Relaxed structures: I4/mcm Pt3Ge(211) on P4/mmm BaNb4O6(100)

2 cells of Pt3Ge(211) on 3 of BaNb4O6(100), with [1-31] along [011]; the film is strained by +4.9% and −4.9% in the plane and +0.5% along its normal. The learned potential PET-MAD placed the film on the substrate, for up to three pairs of terminations. DFT then relaxed up to 6 Å on each side of the interface, with the rest of the substrate held and the rest of the film rigid, and the same atoms of each slab alone.

The strained slab of I4/mcm Pt3Ge(211) alone (20 Ge and 60 Pt atoms), relaxed in r2SCAN+rVV10:
80
Lattice="4.1809 8.1947 0 -8.3617 8.1947 0 0 0 24" pbc="T T F"
Ge -3.62 5.128 6.678
Ge -7.801 9.224 6.678
Pt 0.515 7.604 6.918
Pt -3.666 11.702 6.917
Pt -1.514 3.833 7.094
Pt 2.588 5.269 7.076
Pt -5.694 7.93 7.093
Pt -1.592 9.367 7.076
Pt 2.484 9.339 7.441
Pt -1.697 13.437 7.441
Ge 0.259 5.312 7.744
Pt -2.013 6.644 7.684
Ge -3.921 9.41 7.743
Pt -6.193 10.741 7.684
Pt 0.184 11.182 7.863
Pt -3.996 15.278 7.862
Ge -0.223 8.607 8.991
Ge -4.404 12.704 8.991
Pt -0.173 2.576 9.139
Pt -4.353 6.674 9.139
Pt 2.033 7.151 9.254
Pt -2.149 11.249 9.255
Pt -2.458 4.573 9.535
Pt -6.639 8.67 9.535
Pt 1.628 4.462 9.792
Pt -2.553 8.559 9.791
Pt -0.508 6.364 10.116
Pt 1.438 9.994 10.057
Pt -4.69 10.462 10.116
Pt -2.742 14.091 10.058
Ge 3.599 8.578 10.366
Ge -0.581 12.675 10.366
Ge -0.871 3.733 11.262
Ge -5.052 7.83 11.262
Pt -0.948 10.071 11.491
Pt -5.129 14.169 11.492
Pt -2.844 6.448 11.624
Pt -7.025 10.546 11.624
Pt 0.995 7.911 11.823
Pt -3.186 12.008 11.823
Pt -3.187 3.731 12.175
Pt -7.368 7.828 12.175
Pt 0.658 5.182 12.401
Pt -3.523 9.279 12.401
Pt -1.25 1.576 12.5
Pt -5.431 5.673 12.5
Ge -1.324 7.911 12.755
Ge -5.505 12.009 12.755
Ge 2.573 7.129 13.606
Ge -1.608 11.226 13.606
Pt -1.702 5.283 13.908
Pt -5.883 9.38 13.908
Pt 0.571 9.854 13.958
Pt -3.61 13.952 13.958
Pt 0.329 3.071 14.221
Pt -3.852 7.169 14.221
Pt 0.283 7.106 14.484
Pt -3.898 11.203 14.484
Pt -0.075 0.365 14.751
Pt -4.256 4.462 14.751
Pt 2.173 4.973 14.862
Pt -2.008 9.07 14.862
Ge -1.987 3.05 15.076
Ge -6.168 7.147 15.076
Ge -2.436 6.384 16.227
Pt 1.813 8.702 16.195
Ge -6.617 10.481 16.227
Pt -2.368 12.8 16.195
Pt -0.168 5.047 16.337
Pt -4.349 9.144 16.337
Pt -0.482 10.526 16.581
Pt -4.663 14.624 16.581
Pt -0.564 2.328 16.949
Pt -4.744 6.426 16.949
Pt -0.673 7.844 16.942
Pt -4.854 11.942 16.942
Pt -2.711 4.119 17.104
Pt -6.892 8.216 17.104
Ge 1.447 6.544 17.342
Ge -2.734 10.641 17.342
